Relaxed surfaces of Ac2ThSc3Sb2Bi4 (C2/m)

Miller indices refer to the conventional cell with roughly a = 7.8 Å, b = 13.5 Å, c = 7.7 Å, beta = 109.7°. A slab's termination, or an adsorbate's site, needn't be the most stable one. Unless it was free, the lattice is the bulk crystal's, which may come from another functional.

A (10-1) slab (8 Ac, 16 Bi, 8 Sb, 12 Sc and 4 Th atoms), relaxed in r2SCAN:
48
Lattice="8.9433 0 0 0 13.5383 0 0 0 25.6726" pbc="T T F"
Bi 6.51 4.595 7.751
Bi 6.51 8.943 7.751
Sb 6.432 0 7.998
Sb 2.462 0 8.066
Ac 0 2.235 8.068
Bi 2.396 4.582 8.052
Bi 2.396 8.956 8.052
Ac 0 11.303 8.068
Sc 4.441 2.226 8.275
Th 0.005 6.769 8.285
Sc 4.441 11.312 8.275
Sc 4.452 6.769 8.393
Sc 2.196 0 11.173
Th 6.674 0 11.215
Bi 4.252 2.21 11.163
Sc 2.2 4.531 11.197
Ac 6.667 4.542 11.189
Sc 2.2 9.007 11.197
Ac 6.667 8.996 11.189
Bi 4.252 11.328 11.163
Sb 4.194 6.769 11.278
Bi 0.136 2.207 11.392
Sb 0.199 6.769 11.376
Bi 0.136 11.331 11.392
Sb 1.908 0 14.297
Bi 1.971 4.562 14.28
Bi 1.971 8.976 14.28
Sb 6.856 0 14.395
Ac 4.383 2.227 14.483
Sc 8.849 2.238 14.476
Bi 6.798 4.559 14.51
Th 4.376 6.769 14.458
Sc 8.854 6.769 14.499
Bi 6.798 8.979 14.51
Ac 4.383 11.311 14.483
Sc 8.849 11.3 14.476
Sc 6.598 0 17.28
Th 2.102 0 17.387
Sc 6.609 4.543 17.397
Sc 6.609 8.995 17.397
Bi 8.654 2.187 17.621
Ac 2.106 4.534 17.605
Sb 8.588 6.769 17.606
Ac 2.106 9.005 17.605
Bi 8.654 11.351 17.621
Sb 4.618 6.769 17.674
Bi 4.539 2.174 17.922
Bi 4.539 11.365 17.922

A (131) slab (8 Ac, 16 Bi, 8 Sb, 12 Sc and 4 Th atoms), relaxed in r2SCAN:
48
Lattice="10.0169 0 0 -3.9197 12.0959 0 0 0 25.652" pbc="T T F"
Bi 7.722 2.323 7.743
Sb 1.829 10.568 7.846
Bi -0.149 6.393 7.874
Bi 1.445 0.613 8.05
Ac 6.564 5.5 8.048
Bi 5.416 8.654 8.007
Sb 3.426 4.488 8.081
Ac -1.355 9.563 8.094
Th 4.576 1.486 8.25
Sc 0.635 3.491 8.33
Sc 2.64 7.527 8.252
Sc 4.626 11.548 8.32
Sc 3.6 4.487 11.127
Bi 2.786 7.377 11.136
Sc 1.588 0.456 11.192
Ac 7.652 2.488 11.199
Sb 0.796 3.473 11.173
Th -0.37 6.505 11.179
Sc 5.685 8.527 11.224
Ac 1.635 10.521 11.194
Bi 4.887 11.434 11.248
Bi 4.399 1.575 11.396
Bi 6.503 5.629 11.376
Sb -1.523 9.533 11.373
Bi 1.778 0.3 14.276
Bi 3.882 4.354 14.256
Sb 5.884 8.493 14.279
Bi -0.526 6.591 14.404
Sc -1.324 9.499 14.428
Sc 4.681 1.443 14.525
Sb 7.485 2.456 14.479
Ac 0.628 3.441 14.453
Sc 6.692 5.474 14.46
Ac 2.727 7.505 14.458
Bi 1.575 10.648 14.516
Th 4.731 11.521 14.473
Sc 7.646 2.439 17.322
Sc -0.265 6.478 17.332
Th 3.705 4.444 17.402
Sc 1.721 10.498 17.4
Ac 1.717 0.43 17.604
Sb 4.855 1.441 17.571
Bi 6.836 5.316 17.602
Ac 5.717 8.462 17.558
Bi -1.055 9.371 17.645
Sb 2.533 7.457 17.806
Bi 4.51 11.633 17.778
Bi 0.559 3.607 17.909
